Relaxed structures from a DFT study of the aqueous cleavage of the Zn-O bond of Zn(OH)(H2O)2-OIn(OH)2(H2O) (a cluster model of an oxide of In, Ga, Zn or Sn, such as IGZO or ITO) by water; 3 further explicit waters, hydrolysis

They can include metastable forms and fragments. Learned potentials proposed many of the starting structures.

The reactants' complex (17 H, 1 In, 11 O and 1 Zn atoms, singlet), relaxed in B3LYP-D4 in a continuum of water:
30
pbc="F F F"
O -4.218 0.72 0.27
In -2.463 0.287 -0.684
O -2.445 0.633 -2.739
O -1.616 -1.611 -0.434
O -0.743 1.403 -0.174
Zn 0.855 0.945 -1.259
O 2.514 1.756 -0.767
O 0.033 1.265 -3.108
O 0.896 -1.115 -1.195
O 2.1 -1.785 1.132
O -0.546 -1.785 2.007
O 2.74 0.851 1.68
O 0.052 0.907 2.415
H -4.147 0.447 1.199
H -3.074 1.328 -2.987
H 1.225 -1.878 1.572
H -2.175 -2.326 -0.773
H 3.235 1.454 -1.338
H -0.963 1.033 -3.068
H 0.414 0.73 -3.821
H -0.035 -1.423 -0.995
H 1.424 -1.404 -0.4
H -0.518 1.29 0.783
H 2.422 -0.895 1.409
H -1.03 -2.382 2.596
H -1.026 -1.798 1.131
H 2.748 1.245 0.748
H 3.497 1.228 2.152
H -0.18 -0.049 2.39
H 1.023 0.928 2.256

The products' complex (17 H, 1 In, 11 O and 1 Zn atoms, singlet), relaxed in B3LYP-D4 in a continuum of water:
30
pbc="F F F"
O 0.518 2.09 -0.757
In 1.647 1.25 0.795
O 2.841 -0.209 -0.073
O 2.809 2.626 1.798
O 0.237 0.322 2.035
Zn -1.78 -0.913 -0.956
O -0.591 -2.484 -0.408
O -3.359 -1.328 -1.933
O -2.013 0.208 0.706
O -1.968 2.791 -0.065
O -0.439 0.083 -2.135
O 0.236 -2.333 2.116
O 1.589 -1.707 -1.81
H 1.044 2.723 -1.269
H 3.288 -0.729 0.612
H 2.236 3.303 2.189
H 0.259 -2.392 -0.91
H -0.326 -2.473 0.558
H 0.169 0.779 2.887
H -4.03 -1.715 -1.353
H -2.151 1.157 0.438
H -1.172 0.237 1.265
H -2.47 2.985 -0.871
H -1.03 2.637 -0.368
H -0.071 0.893 -1.656
H 0.34 -0.516 -2.239
H 0.26 -1.335 2.181
H -0.421 -2.618 2.769
H 2.136 -1.171 -1.15
H 2.212 -2.16 -2.397
